Relaxed crystal structures

LiRhIn (P63/mmc), relaxed in r2SCAN:
{"group": "P6_3/mmc", "cell": {"a": 4.286, "c": 5.65}, "sites": [["Li", "2c", "1/3", "2/3", 0.25], ["Rh", "2a", 0, 0, 0], ["In", "2d", "1/3", "2/3", 0.75]]}

Li3Rh2In3 (I-42d), relaxed in r2SCAN:
{"group": "I-42d", "cell": {"a": 6.414, "c": 12.677}, "sites": [["Li", "4a", 0, 0, 0], ["Li", "8d", 0.2428, 0.25, 0.125], ["Rh", "8d", 0.7417, 0.25, 0.125], ["In", "4b", 0, 0, 0.5], ["In", "8c", 0, 0, 0.2454]]}

Li3Ni3In2 (I-42d), relaxed in r2SCAN:
{"group": "I-42d", "cell": {"a": 5.994, "c": 12.352}, "sites": [["Li", "4a", 0, 0, 0], ["Li", "8d", 0.2609, 0.25, 0.125], ["In", "8d", 0.738, 0.25, 0.125], ["Ni", "4b", 0, 0, 0.5], ["Ni", "8c", 0, 0, 0.2448]]}

Li2Ag2In (P41212), relaxed in r2SCAN:
{"group": "P4_12_12", "cell": {"a": 6.975, "c": 6.956}, "sites": [["Li", "8b", 0.3191, 0.0615, 0.9399], ["Ag", "8b", 0.3693, 0.2007, 0.3291], ["In", "4a", 0.4564, 0.4564, 0]]}

Li2Au2In (P41212), relaxed in r2SCAN:
{"group": "P4_12_12", "cell": {"a": 6.952, "c": 6.811}, "sites": [["Li", "8b", 0.3259, 0.0594, 0.932], ["Au", "8b", 0.3641, 0.2034, 0.3194], ["In", "4a", 0.4578, 0.4578, 0]]}

Li2Cu2In (P41212), relaxed in r2SCAN:
{"group": "P4_12_12", "cell": {"a": 6.624, "c": 6.442}, "sites": [["Li", "8b", 0.3257, 0.0612, 0.9393], ["Cu", "8b", 0.3665, 0.196, 0.3395], ["In", "4a", 0.4595, 0.4595, 0]]}

Li3Ni2In3 (I-42d), relaxed in r2SCAN:
{"group": "I-42d", "cell": {"a": 6.307, "c": 12.441}, "sites": [["Li", "4a", 0, 0, 0], ["Li", "8d", 0.2469, 0.25, 0.125], ["Ni", "8d", 0.7401, 0.25, 0.125], ["In", "4b", 0, 0, 0.5], ["In", "8c", 0, 0, 0.2434]]}
